Relaxed point defects in Co3C (Pnma)

Each is one defect in a periodic cell, named by the atoms that it adds and removes. Nearby atoms may have rearranged, and its site needn't be the most stable one. Unless it was free, the lattice is the bulk crystal's, which may come from another functional.

Cu in place of one Co atom (C24Co71Cu, net moment 92.6 μB), relaxed in r2SCAN:
96
Lattice="4.8984 -6.645 -4.4318 -4.8984 -6.645 -4.4318 0 -6.645 -17.7271" pbc="T T T"
C -0.604 -18.271 -24.067
Co 0.886 -17.068 -23.625
Co -0.176 -14.947 -22.868
C -1.858 -14.964 -21.908
C 3.038 -14.929 -21.92
Co 1.56 -16.145 -21.429
Co -3.312 -13.761 -21.435
Co 1.559 -13.742 -21.417
Co -0.888 -16.15 -20.672
Co -0.882 -13.752 -20.679
Co -2.271 -11.628 -20.656
Co 2.648 -11.626 -20.642
C 0.592 -14.949 -20.188
C -0.59 -11.626 -19.708
Co -4.013 -12.834 -19.195
Co 0.889 -12.823 -19.206
Co 0.89 -10.427 -19.203
Co -1.564 -12.828 -18.47
Co 3.333 -12.833 -18.453
Co -1.562 -10.429 -18.468
Co -0.178 -14.946 -18.434
Co 3.331 -10.423 -18.45
Co -0.177 -8.302 -18.428
C -3.04 -11.627 -17.982
C 1.854 -11.628 -17.961
Co 1.554 -13.749 -16.985
Co 0.173 -11.624 -17.018
Co 1.549 -9.507 -16.977
Co -0.894 -13.749 -16.244
Co -2.274 -11.629 -16.223
Co 2.627 -11.628 -16.207
Co -0.897 -9.509 -16.242
Co -0.906 -7.123 -16.232
C 0.591 -14.951 -15.754
C 0.588 -8.267 -15.766
C -0.592 -11.633 -15.267
Co 0.892 -12.827 -14.77
Co -4.004 -10.429 -14.776
Co 0.888 -10.432 -14.772
Co -2.631 -8.309 -14.801
Co 2.268 -8.306 -14.804
Co -0.172 -14.947 -14
Co -1.557 -12.829 -14.026
Co -1.556 -10.433 -14.028
Co 3.34 -10.427 -14.03
Co -0.181 -8.31 -14.006
C -3.036 -11.631 -13.54
C 1.862 -11.628 -13.538
C 3.042 -8.308 -13.051
C -1.86 -8.297 -13.046
Co 0.182 -11.63 -12.582
Co -3.336 -9.501 -12.564
Co 1.558 -9.509 -12.557
Co 1.557 -7.11 -12.566
Co 0.179 -4.982 -12.589
Co -2.262 -11.626 -11.789
Co 2.638 -11.627 -11.786
Co -0.887 -9.501 -11.821
Co 4.016 -9.501 -11.822
Co -0.888 -7.105 -11.81
C 0.591 -8.305 -11.319
C -0.587 -11.629 -10.822
C -0.586 -4.983 -10.834
Co -2.625 -8.294 -10.376
Co 2.275 -8.305 -10.373
Co 0.902 -12.826 -10.347
Co 0.901 -10.428 -10.348
Co 0.895 -6.186 -10.344
Co -1.58 -10.418 -9.617
Co -0.173 -8.311 -9.564
Co -1.554 -6.18 -9.596
C -1.856 -8.323 -8.623
C 3.044 -8.3 -8.616
Cu 0.188 -11.629 -8.153
Co 0.183 -4.984 -8.163
Co -3.336 -9.508 -8.122
Co 1.586 -9.497 -8.139
Co -3.334 -7.105 -8.126
Co 1.558 -7.104 -8.123
Co -0.904 -9.489 -7.368
Co -0.884 -7.104 -7.386
Co 4.014 -7.108 -7.384
C 0.591 -8.342 -6.904
C -0.573 -4.978 -6.41
Co -2.627 -8.301 -5.934
Co 2.269 -8.314 -5.946
Co 0.898 -6.18 -5.913
Co 0.9 -3.777 -5.913
Co -1.538 -6.178 -5.177
Co 3.317 -6.193 -5.185
Co -1.537 -3.778 -5.177
C -2.985 -4.977 -4.713
C 1.875 -4.981 -4.667
Co 0.192 -4.981 -3.725
Co -0.88 -2.859 -2.948
C 0.593 -1.66 -2.457

Cu in place of one C atom (C23Co72Cu, net moment 95.9 μB), relaxed in r2SCAN:
96
Lattice="4.8984 -6.645 -4.4318 -4.8984 -6.645 -4.4318 0 -6.645 -17.7271" pbc="T T T"
C -0.628 -18.271 -24.111
Co 0.744 -16.951 -23.77
Co -0.191 -14.914 -22.869
C 3.066 -15.061 -21.945
C -1.861 -14.987 -21.914
Co 1.563 -13.762 -21.46
Co 1.564 -16.157 -21.411
Co -3.331 -13.739 -21.445
Co -0.901 -16.151 -20.658
Co -0.872 -13.76 -20.729
Co 2.63 -11.629 -20.669
Co -2.274 -11.62 -20.58
C 0.594 -14.955 -20.204
C -0.583 -11.634 -19.678
Co -4.15 -12.951 -19.337
Co 0.946 -12.846 -19.257
Co 0.945 -10.409 -19.254
Co -1.31 -13.017 -18.498
Co 3.323 -12.842 -18.472
Co 3.319 -10.411 -18.463
Co -1.305 -10.236 -18.492
Co -0.131 -15.035 -18.43
Co -0.125 -8.211 -18.442
Cu -2.93 -11.625 -18.032
C 1.837 -11.629 -17.982
Co 1.547 -13.759 -17.004
Co 0.152 -11.635 -17.035
Co 1.539 -9.496 -16.982
Co -0.946 -7.143 -16.313
Co -0.897 -13.739 -16.222
Co 2.6 -11.634 -16.222
Co -0.889 -9.547 -16.193
Co -2.264 -11.652 -15.944
C 0.587 -14.938 -15.757
C 0.575 -8.29 -15.756
C -0.539 -11.631 -15.237
Co 0.896 -12.84 -14.768
Co -4.013 -10.458 -14.764
Co -2.63 -8.335 -14.81
Co 2.267 -8.322 -14.807
Co 0.908 -10.439 -14.744
Co -0.175 -14.955 -14
Co -1.534 -12.856 -13.965
Co -1.541 -10.431 -13.967
Co 3.333 -10.44 -14.013
Co -0.19 -8.336 -13.991
C -3.037 -11.652 -13.536
C 1.863 -11.659 -13.521
C 3.064 -8.272 -13.06
C -1.863 -8.313 -13.045
Co 0.183 -11.622 -12.582
Co 1.566 -9.494 -12.558
Co 1.567 -7.109 -12.564
Co -3.337 -9.513 -12.546
Co -0.012 -4.986 -12.537
Co -2.269 -11.629 -11.777
Co 2.633 -11.609 -11.774
Co -0.879 -9.503 -11.79
Co 4.007 -9.501 -11.81
Co -0.907 -7.116 -11.817
C 0.592 -8.281 -11.316
C -0.579 -11.605 -10.838
C -0.607 -5.007 -10.763
Co -2.63 -8.314 -10.395
Co 2.278 -8.299 -10.378
Co 0.914 -12.779 -10.343
Co 0.902 -10.404 -10.343
Co 0.874 -6.214 -10.319
Co -1.562 -10.426 -9.612
Co -0.177 -8.312 -9.564
Co -1.571 -6.209 -9.583
C 3.044 -8.266 -8.617
C -1.871 -8.213 -8.647
Co -3.338 -9.491 -8.163
Co 1.562 -9.507 -8.16
Co 0.179 -4.983 -8.157
Co 0.173 -11.625 -8.145
Co -3.349 -7.086 -8.105
Co 1.554 -7.109 -8.102
Co -0.949 -9.471 -7.452
Co -0.884 -7.08 -7.352
Co 4.022 -7.096 -7.341
C 0.576 -8.332 -6.899
C -0.586 -4.974 -6.408
Co 2.27 -8.283 -5.951
Co -2.627 -8.277 -5.946
Co 0.895 -6.168 -5.903
Co 0.886 -3.774 -5.918
Co -1.556 -6.154 -5.156
Co 3.338 -6.162 -5.176
Co -1.551 -3.777 -5.17
C 1.855 -4.956 -4.686
C -3.033 -4.95 -4.629
Co 0.184 -4.979 -3.724
Co -0.878 -2.846 -3.007
C 0.598 -1.677 -2.48

Al in place of one Co atom (AlC24Co71, net moment 91.3 μB), relaxed in r2SCAN:
96
Lattice="4.8984 -6.645 -4.4318 -4.8984 -6.645 -4.4318 0 -6.645 -17.7271" pbc="T T T"
C -0.658 -18.119 -24.147
Co 0.89 -17.083 -23.639
Co -0.182 -14.94 -22.855
C -1.868 -14.973 -21.905
C 3.026 -14.995 -21.931
Co 1.559 -16.171 -21.4
Co -3.338 -13.776 -21.439
Co 1.54 -13.768 -21.436
Co -0.888 -16.146 -20.661
Co -0.907 -13.742 -20.663
Co -2.26 -11.617 -20.672
Co 2.607 -11.639 -20.664
C 0.588 -14.945 -20.182
C -0.6 -11.625 -19.702
Al -3.972 -12.893 -19.243
Co 0.886 -12.824 -19.211
Co 0.887 -10.426 -19.214
Co -1.567 -12.785 -18.452
Co 3.365 -12.783 -18.504
Co -1.551 -10.399 -18.481
Co -0.191 -14.944 -18.429
Co 3.323 -10.394 -18.423
Co -0.18 -8.302 -18.434
C 1.858 -11.624 -17.977
C -3.023 -11.493 -17.885
Co 1.567 -13.752 -17.005
Co 0.183 -11.634 -17.023
Co 1.545 -9.524 -16.981
Co -0.889 -13.746 -16.252
Co -0.913 -7.145 -16.28
Co -2.268 -11.646 -16.169
Co 2.64 -11.636 -16.226
Co -0.896 -9.526 -16.23
C 0.595 -14.929 -15.762
C 0.588 -8.332 -15.778
C -0.58 -11.657 -15.26
Co 0.896 -12.841 -14.779
Co -4.008 -10.427 -14.75
Co 0.896 -10.445 -14.768
Co -2.633 -8.296 -14.806
Co 2.269 -8.331 -14.786
Co -0.173 -14.959 -14.004
Co -1.557 -12.844 -14.02
Co -1.557 -10.442 -14.023
Co 3.344 -10.442 -14.014
Co -0.184 -8.331 -14.022
C 1.861 -11.652 -13.535
C -3.037 -11.646 -13.54
C -1.847 -8.297 -13.065
C 3.034 -8.29 -13.037
Co 0.178 -11.63 -12.589
Co -3.335 -9.499 -12.562
Co 1.556 -9.507 -12.562
Co 0.176 -4.992 -12.573
Co 1.57 -7.106 -12.545
Co -2.272 -11.627 -11.785
Co 2.632 -11.626 -11.782
Co -0.889 -9.507 -11.815
Co 4.015 -9.502 -11.812
Co -0.89 -7.107 -11.832
C 0.587 -8.3 -11.332
C -0.588 -11.634 -10.835
C -0.585 -4.979 -10.824
Co -2.622 -8.309 -10.379
Co 2.271 -8.312 -10.379
Co 0.892 -12.838 -10.349
Co 0.887 -10.44 -10.335
Co 0.889 -6.185 -10.345
Co -1.559 -10.428 -9.6
Co -0.174 -8.311 -9.572
Co -1.553 -6.192 -9.608
C -1.857 -8.317 -8.621
C 3.039 -8.297 -8.625
Co 0.176 -4.984 -8.156
Co 0.2 -11.647 -8.134
Co -3.341 -9.503 -8.126
Co 1.558 -9.499 -8.128
Co -3.333 -7.103 -8.138
Co 1.555 -7.104 -8.127
Co -0.891 -9.523 -7.382
Co -0.891 -7.117 -7.386
Co 4.008 -7.103 -7.38
C 0.586 -8.31 -6.894
C -0.584 -4.981 -6.403
Co 2.266 -8.293 -5.955
Co -2.624 -8.306 -5.949
Co 0.89 -6.184 -5.917
Co 0.897 -3.783 -5.915
Co -1.556 -6.186 -5.174
Co 3.341 -6.179 -5.171
Co -1.555 -3.785 -5.165
C -3.036 -5.009 -4.684
C 1.857 -4.994 -4.69
Co 0.183 -4.981 -3.729
Co -0.887 -2.852 -2.959
C 0.591 -1.641 -2.464

Al in place of one C atom (AlC23Co72, net moment 94.2 μB), relaxed in r2SCAN:
96
Lattice="4.8984 -6.645 -4.4318 -4.8984 -6.645 -4.4318 0 -6.645 -17.7271" pbc="T T T"
C -0.637 -18.268 -24.13
Co 0.734 -16.974 -23.781
Co -0.185 -14.923 -22.87
C -1.86 -14.983 -21.916
Co 1.557 -13.763 -21.463
Co 1.57 -16.161 -21.416
Co -3.329 -13.738 -21.447
Co -0.907 -16.146 -20.652
Co -0.87 -13.757 -20.725
Co 2.623 -11.629 -20.68
Co -2.274 -11.623 -20.558
C 0.592 -14.962 -20.205
C -0.562 -11.625 -19.696
Co -4.167 -12.928 -19.35
Co 0.955 -12.844 -19.262
Co 0.952 -10.412 -19.25
Co -1.298 -12.975 -18.486
Co 3.309 -12.843 -18.485
Co 3.306 -10.407 -18.474
Co -1.308 -10.271 -18.481
Co -0.137 -15.033 -18.435
Co -0.128 -8.216 -18.44
Al -2.962 -11.631 -18.019
C 1.854 -11.63 -17.962
C -1.831 -8.431 -17.517
Co 1.547 -13.75 -17.005
Co 0.157 -11.632 -17.013
Co 1.542 -9.497 -16.982
Co -0.965 -7.145 -16.32
Co -0.895 -13.747 -16.206
Co 2.565 -11.631 -16.183
Co -0.885 -9.536 -16.181
Co -2.245 -11.645 -15.944
C 0.588 -14.94 -15.757
C 0.577 -8.278 -15.756
C -0.537 -11.626 -15.213
Co 0.898 -12.838 -14.756
Co -4.009 -10.458 -14.768
Co -2.63 -8.337 -14.812
Co 2.269 -8.309 -14.801
Co 0.911 -10.428 -14.736
Co -0.173 -14.958 -14
Co -1.532 -12.857 -13.956
Co -1.536 -10.422 -13.956
Co 3.336 -10.44 -14.016
Co -0.184 -8.324 -13.99
C 1.868 -11.65 -13.518
C -3.032 -11.648 -13.542
C 3.064 -8.26 -13.056
C -1.862 -8.305 -13.044
Co 0.189 -11.621 -12.574
Co 1.567 -9.496 -12.552
Co 1.575 -7.108 -12.565
Co -0.036 -4.981 -12.557
Co -3.337 -9.508 -12.549
Co -2.267 -11.63 -11.781
Co 2.633 -11.611 -11.773
Co -0.878 -9.5 -11.792
Co 4.005 -9.503 -11.815
Co -0.91 -7.111 -11.81
C 0.592 -8.272 -11.32
C -0.578 -11.607 -10.834
C -0.611 -5.01 -10.783
Co -2.629 -8.311 -10.395
Co 2.276 -8.298 -10.377
Co 0.917 -12.782 -10.341
Co 0.907 -10.407 -10.345
Co 0.88 -6.21 -10.322
Co -1.561 -10.425 -9.62
Co -0.176 -8.311 -9.566
Co -1.568 -6.208 -9.58
C 3.047 -8.277 -8.613
C -1.871 -8.218 -8.648
Co 0.17 -11.626 -8.163
Co -3.342 -9.495 -8.168
Co 1.564 -9.512 -8.163
Co 0.185 -4.982 -8.162
Co -3.347 -7.091 -8.103
Co 1.554 -7.114 -8.107
Co -0.964 -9.468 -7.452
Co -0.883 -7.082 -7.354
Co 4.021 -7.104 -7.343
C 0.576 -8.341 -6.903
C -0.586 -4.981 -6.41
Co 2.271 -8.293 -5.951
Co -2.623 -8.277 -5.946
Co 0.897 -6.174 -5.91
Co 0.885 -3.776 -5.925
Co -1.551 -6.161 -5.155
Co 3.335 -6.165 -5.186
Co -1.551 -3.781 -5.171
C 1.859 -4.961 -4.697
C -3.025 -4.958 -4.622
Co 0.184 -4.983 -3.737
Co -0.873 -2.854 -3.001
C 0.599 -1.683 -2.476

P in place of one Co atom (C24Co71P, net moment 90.1 μB), relaxed in r2SCAN:
96
Lattice="4.8984 -6.645 -4.4318 -4.8984 -6.645 -4.4318 0 -6.645 -17.7271" pbc="T T T"
C -0.76 -17.884 -24.27
Co 0.887 -17.33 -23.632
Co -0.17 -14.956 -22.869
C -1.871 -14.967 -21.908
C 3.038 -14.971 -21.934
Co 1.565 -16.136 -21.385
Co 1.552 -13.759 -21.439
Co -3.365 -13.792 -21.317
Co -0.898 -13.751 -20.677
Co 2.578 -11.674 -20.682
Co -0.884 -16.135 -20.639
Co -2.275 -11.66 -20.649
C 0.594 -14.913 -20.156
C -0.607 -11.595 -19.707
P -3.856 -12.964 -19.281
Co 0.89 -12.827 -19.211
Co 0.892 -10.426 -19.227
Co 3.415 -12.731 -18.522
Co -1.522 -10.378 -18.502
Co -0.184 -14.942 -18.412
Co -1.558 -12.777 -18.447
Co 3.342 -10.362 -18.397
Co -0.167 -8.292 -18.431
C 1.872 -11.625 -17.988
C -3 -11.223 -17.728
Co 1.587 -13.75 -17.019
Co 0.188 -11.663 -17.032
Co 1.558 -9.549 -17.028
Co -0.892 -13.766 -16.272
Co -0.926 -9.563 -16.258
Co 2.651 -11.635 -16.234
Co -0.867 -7.161 -16.243
Co -2.255 -11.693 -16.138
C 0.598 -14.915 -15.768
C 0.584 -8.559 -15.771
C -0.569 -11.615 -15.257
Co 0.898 -12.829 -14.795
Co 0.885 -10.416 -14.767
Co -2.614 -8.279 -14.809
Co 2.268 -8.289 -14.779
Co -4.003 -10.426 -14.724
Co -0.176 -14.962 -14.011
Co -1.537 -12.84 -14.021
Co -1.551 -10.423 -14.002
Co 3.336 -10.424 -14.012
Co -0.167 -8.227 -14.037
C -3.023 -11.654 -13.543
C 1.86 -11.636 -13.544
C -1.833 -8.343 -13.067
C 3.038 -8.345 -13.03
Co 0.182 -11.631 -12.584
Co 1.551 -9.509 -12.551
Co 1.55 -7.105 -12.593
Co -3.332 -9.497 -12.541
Co 0.197 -4.996 -12.53
Co -2.263 -11.632 -11.784
Co 2.622 -11.626 -11.781
Co -0.886 -9.507 -11.807
Co 4.017 -9.516 -11.796
Co -0.897 -7.113 -11.837
C 0.588 -8.298 -11.324
C -0.582 -11.642 -10.828
C -0.588 -4.954 -10.805
Co -2.63 -8.307 -10.365
Co 2.27 -8.309 -10.382
Co 0.889 -6.193 -10.352
Co 0.898 -12.838 -10.332
Co 0.886 -10.435 -10.335
Co -1.565 -10.43 -9.622
Co -0.18 -8.308 -9.567
Co -1.557 -6.181 -9.615
C -1.857 -8.315 -8.608
C 3.041 -8.305 -8.623
Co 0.173 -11.638 -8.178
Co 0.186 -4.978 -8.16
Co -3.35 -9.501 -8.137
Co 1.565 -9.512 -8.103
Co -3.339 -7.1 -8.142
Co 1.566 -7.104 -8.139
Co -0.852 -9.476 -7.382
Co -0.908 -7.08 -7.388
Co 4.014 -7.114 -7.378
C 0.583 -8.246 -6.917
C -0.597 -5.009 -6.403
Co 2.255 -8.308 -5.963
Co -2.632 -8.302 -5.946
Co 0.883 -6.196 -5.927
Co 0.895 -3.796 -5.916
Co 3.339 -6.197 -5.176
Co -1.557 -3.795 -5.167
Co -1.573 -6.206 -5.148
C -3.036 -4.983 -4.68
C 1.856 -5.003 -4.706
Co 0.18 -5.001 -3.729
Co -0.891 -2.866 -2.973
C 0.59 -1.653 -2.468

P in place of one C atom (C23Co72P, net moment 93.2 μB), relaxed in r2SCAN:
96
Lattice="4.8984 -6.645 -4.4318 -4.8984 -6.645 -4.4318 0 -6.645 -17.7271" pbc="T T T"
C -0.628 -18.269 -24.151
Co 0.81 -17.024 -23.736
Co -0.182 -14.943 -22.873
C -1.86 -14.975 -21.921
C 3.049 -15.033 -21.935
Co 1.571 -16.186 -21.416
Co 1.555 -13.779 -21.449
Co -3.335 -13.75 -21.447
Co -0.907 -16.15 -20.663
Co -0.874 -13.763 -20.711
Co 2.615 -11.636 -20.671
Co -2.27 -11.628 -20.627
C 0.592 -14.976 -20.197
C -0.558 -11.622 -19.722
Co -4.091 -12.879 -19.304
Co 0.922 -12.838 -19.235
Co 0.919 -10.419 -19.226
Co -1.422 -12.89 -18.515
Co 3.317 -12.837 -18.485
Co -1.427 -10.356 -18.507
Co 3.314 -10.42 -18.478
Co -0.162 -14.98 -18.434
Co -0.156 -8.268 -18.433
C 1.854 -11.631 -17.964
P -3.014 -11.629 -17.938
Co 1.551 -13.748 -17.004
Co 0.158 -11.629 -17.015
Co 1.547 -9.503 -16.986
Co -0.935 -7.129 -16.294
Co -0.889 -13.749 -16.227
Co 2.575 -11.631 -16.191
Co -0.88 -9.518 -16.208
Co -2.251 -11.634 -15.99
C 0.587 -14.937 -15.756
C 0.581 -8.28 -15.757
C -0.547 -11.629 -15.217
Co 0.897 -12.838 -14.762
Co -2.629 -8.323 -14.814
Co 2.271 -8.319 -14.81
Co -4.018 -10.437 -14.747
Co 0.904 -10.428 -14.747
Co -0.174 -14.957 -14.001
Co -1.541 -12.849 -13.977
Co -1.542 -10.418 -13.974
Co 3.333 -10.433 -14.013
Co -0.179 -8.309 -13.997
C -3.031 -11.639 -13.543
C 1.863 -11.645 -13.527
C -1.86 -8.308 -13.051
C 3.049 -8.269 -13.057
Co 0.188 -11.621 -12.576
Co 1.56 -9.481 -12.555
Co 1.575 -7.077 -12.561
Co -3.34 -9.501 -12.549
Co 0.007 -4.985 -12.546
Co -2.267 -11.627 -11.784
Co 2.631 -11.616 -11.779
Co -0.884 -9.5 -11.795
Co 4.004 -9.5 -11.819
Co -0.91 -7.112 -11.811
C 0.592 -8.268 -11.326
C -0.584 -11.623 -10.831
C -0.614 -4.994 -10.782
Co 0.901 -10.421 -10.35
Co -2.629 -8.31 -10.383
Co 2.272 -8.3 -10.381
Co 0.903 -12.809 -10.345
Co 0.876 -6.2 -10.314
Co -1.56 -10.429 -9.615
Co -0.178 -8.314 -9.572
Co -1.566 -6.199 -9.582
C -1.867 -8.263 -8.633
C 3.045 -8.282 -8.622
Co 0.175 -11.629 -8.173
Co -3.343 -9.503 -8.153
Co 1.563 -9.509 -8.161
Co 0.186 -4.983 -8.155
Co -3.345 -7.102 -8.113
Co 1.555 -7.114 -8.111
Co -0.933 -9.49 -7.426
Co -0.885 -7.098 -7.366
Co 4.014 -7.106 -7.356
C 0.581 -8.344 -6.902
C -0.588 -4.987 -6.407
Co 2.272 -8.29 -5.953
Co -2.625 -8.294 -5.948
Co 0.896 -6.18 -5.911
Co 0.888 -3.78 -5.925
Co -1.552 -6.176 -5.165
Co 3.335 -6.175 -5.178
Co -1.551 -3.784 -5.176
C -3.03 -4.972 -4.662
C 1.861 -4.969 -4.694
Co 0.182 -4.99 -3.748
Co -0.878 -2.857 -2.99
C 0.594 -1.677 -2.465

Mn in place of one Co atom (C24Co71Mn, net moment 96.1 μB), relaxed in r2SCAN:
96
Lattice="4.8984 -6.645 -4.4318 -4.8984 -6.645 -4.4318 0 -6.645 -17.7271" pbc="T T T"
C -0.605 -18.276 -24.055
Co 0.891 -17.069 -23.636
Co -0.174 -14.951 -22.863
C -1.853 -14.982 -21.91
C 3.034 -14.939 -21.92
Co 1.556 -16.151 -21.422
Co -3.317 -13.761 -21.44
Co 1.554 -13.753 -21.416
Co -0.888 -16.157 -20.67
Co -0.89 -13.757 -20.683
Co -2.297 -11.632 -20.655
Co 2.646 -11.629 -20.669
C 0.587 -14.947 -20.185
C -0.592 -11.631 -19.699
Co -4.01 -12.843 -19.206
Co 0.885 -12.828 -19.208
Co 0.886 -10.428 -19.205
Co -1.571 -12.833 -18.473
Co 3.329 -12.839 -18.452
Co -1.569 -10.435 -18.47
Co -0.183 -14.951 -18.433
Co 3.33 -10.425 -18.449
Co -0.181 -8.303 -18.428
C -3.044 -11.634 -17.975
C 1.848 -11.632 -17.965
Co 1.55 -13.751 -16.983
Co 0.168 -11.629 -17.025
Co 1.546 -9.513 -16.979
Co -0.896 -13.748 -16.242
Co -2.281 -11.632 -16.217
Co 2.623 -11.631 -16.212
Co -0.899 -9.514 -16.246
Co -0.903 -7.129 -16.226
C 0.587 -14.957 -15.756
C 0.586 -8.289 -15.762
C -0.595 -11.635 -15.27
Co 0.889 -12.823 -14.773
Co -4.007 -10.434 -14.771
Co 0.885 -10.432 -14.774
Co -2.641 -8.318 -14.796
Co 2.265 -8.314 -14.804
Co -0.17 -14.945 -13.999
Co -1.555 -12.831 -14.024
Co -1.557 -10.436 -14.029
Co 3.34 -10.43 -14.033
Co -0.183 -8.313 -14.004
C -3.034 -11.635 -13.538
C 1.856 -11.626 -13.539
C 3.039 -8.295 -13.053
C -1.861 -8.294 -13.046
Co 0.179 -11.628 -12.572
Co -3.337 -9.503 -12.566
Co 1.561 -9.505 -12.572
Co 1.552 -7.109 -12.556
Co 0.175 -4.985 -12.593
Co -2.258 -11.624 -11.782
Co 2.633 -11.626 -11.793
Co -0.889 -9.501 -11.824
Co 4.01 -9.501 -11.826
Co -0.89 -7.104 -11.807
C 0.59 -8.311 -11.321
C -0.586 -11.627 -10.79
C -0.589 -4.985 -10.839
Co 0.903 -10.417 -10.355
Co -2.63 -8.284 -10.374
Co 2.274 -8.302 -10.373
Co 0.904 -12.831 -10.349
Co 0.893 -6.187 -10.34
Co -1.579 -10.408 -9.611
Co -0.173 -8.309 -9.564
Co -1.554 -6.178 -9.598
C -1.856 -8.33 -8.624
C 3.051 -8.287 -8.619
Mn 0.153 -11.63 -8.184
Co 0.184 -4.983 -8.163
Co -3.343 -9.503 -8.119
Co 1.583 -9.501 -8.141
Co -3.332 -7.106 -8.139
Co 1.559 -7.099 -8.123
Co -0.898 -9.488 -7.359
Co -0.887 -7.104 -7.392
Co 4.016 -7.105 -7.383
C 0.592 -8.318 -6.899
C -0.577 -4.977 -6.414
Co -2.633 -8.299 -5.928
Co 2.269 -8.321 -5.946
Co 0.892 -6.183 -5.916
Co 0.893 -3.777 -5.918
Co -1.537 -6.18 -5.187
Co 3.317 -6.199 -5.18
Co -1.534 -3.774 -5.185
C -2.971 -4.972 -4.719
C 1.857 -4.98 -4.694
Co 0.187 -4.983 -3.72
Co -0.887 -2.86 -2.949
C 0.591 -1.66 -2.457

Mn in place of one C atom (C23Co72Mn, net moment 98.4 μB), relaxed in r2SCAN:
96
Lattice="4.8984 -6.645 -4.4318 -4.8984 -6.645 -4.4318 0 -6.645 -17.7271" pbc="T T T"
C -0.621 -18.274 -24.121
Co 0.759 -16.974 -23.773
Co -0.186 -14.926 -22.88
C -1.861 -15.007 -21.922
C 3.065 -15.04 -21.948
Co 1.555 -13.757 -21.466
Co 1.563 -16.159 -21.403
Co -3.322 -13.745 -21.442
Co -0.872 -13.766 -20.749
Co 2.634 -11.629 -20.677
Co -0.907 -16.151 -20.644
Co -2.268 -11.622 -20.58
C 0.589 -14.941 -20.202
C -0.583 -11.626 -19.671
Co -4.138 -12.931 -19.337
Co 0.957 -12.845 -19.272
Co 0.956 -10.412 -19.265
Co -1.283 -13.052 -18.51
Co 3.316 -12.838 -18.474
Co 3.316 -10.41 -18.471
Co -1.282 -10.195 -18.502
Co -0.131 -15.067 -18.433
Co -0.116 -8.18 -18.441
Mn -2.879 -11.627 -18.017
C 1.842 -11.625 -17.967
Co 1.539 -13.746 -17.009
Co 0.118 -11.635 -17.035
Co 1.534 -9.509 -16.988
Co -0.953 -7.147 -16.307
Co -0.914 -13.748 -16.209
Co 2.56 -11.636 -16.198
Co -0.907 -9.542 -16.178
Co -2.289 -11.655 -15.905
C 0.578 -14.932 -15.767
C 0.57 -8.298 -15.77
C -0.559 -11.63 -15.228
Co 0.884 -12.84 -14.764
Co -4.018 -10.467 -14.757
Co -2.633 -8.34 -14.806
Co 2.255 -8.327 -14.806
Co 0.895 -10.437 -14.745
Co -0.18 -14.959 -14.011
Co 3.324 -10.45 -14.024
Co -0.194 -8.328 -14
Co -1.533 -12.865 -13.943
Co -1.541 -10.425 -13.943
C -3.035 -11.663 -13.541
C 1.857 -11.655 -13.522
C 3.06 -8.277 -13.063
C -1.867 -8.298 -13.037
Co 0.185 -11.623 -12.572
Co 1.561 -9.503 -12.558
Co 1.561 -7.109 -12.56
Co -0.005 -4.981 -12.558
Co -3.338 -9.508 -12.542
Co -2.272 -11.629 -11.775
Co 2.627 -11.614 -11.777
Co -0.884 -9.5 -11.789
Co 4.001 -9.507 -11.817
Co -0.916 -7.113 -11.805
C 0.587 -8.284 -11.313
C -0.584 -11.603 -10.832
C -0.623 -5.022 -10.787
Co -2.642 -8.31 -10.395
Co 2.274 -8.301 -10.379
Co 0.921 -12.773 -10.343
Co 0.902 -10.399 -10.346
Co 0.864 -6.224 -10.31
Co -1.566 -10.424 -9.616
Co -0.185 -8.315 -9.562
Co -1.58 -6.212 -9.582
C 3.043 -8.263 -8.614
C -1.878 -8.232 -8.645
Co 0.169 -11.629 -8.16
Co -3.347 -9.498 -8.174
Co 1.566 -9.511 -8.163
Co 0.182 -4.983 -8.163
Co -3.353 -7.093 -8.106
Co 1.551 -7.112 -8.103
Co -0.954 -9.465 -7.448
Co -0.889 -7.08 -7.359
Co 4.023 -7.1 -7.335
C 0.574 -8.335 -6.911
C -0.592 -4.979 -6.418
Co -2.625 -8.274 -5.95
Co 2.265 -8.282 -5.954
Co 0.89 -6.171 -5.909
Co 0.881 -3.778 -5.924
Co -1.554 -6.159 -5.159
Co 3.333 -6.16 -5.182
Co -1.554 -3.783 -5.178
C 1.854 -4.958 -4.693
C -3.031 -4.949 -4.634
Co 0.183 -4.984 -3.723
Co -0.875 -2.847 -3.023
C 0.598 -1.694 -2.478
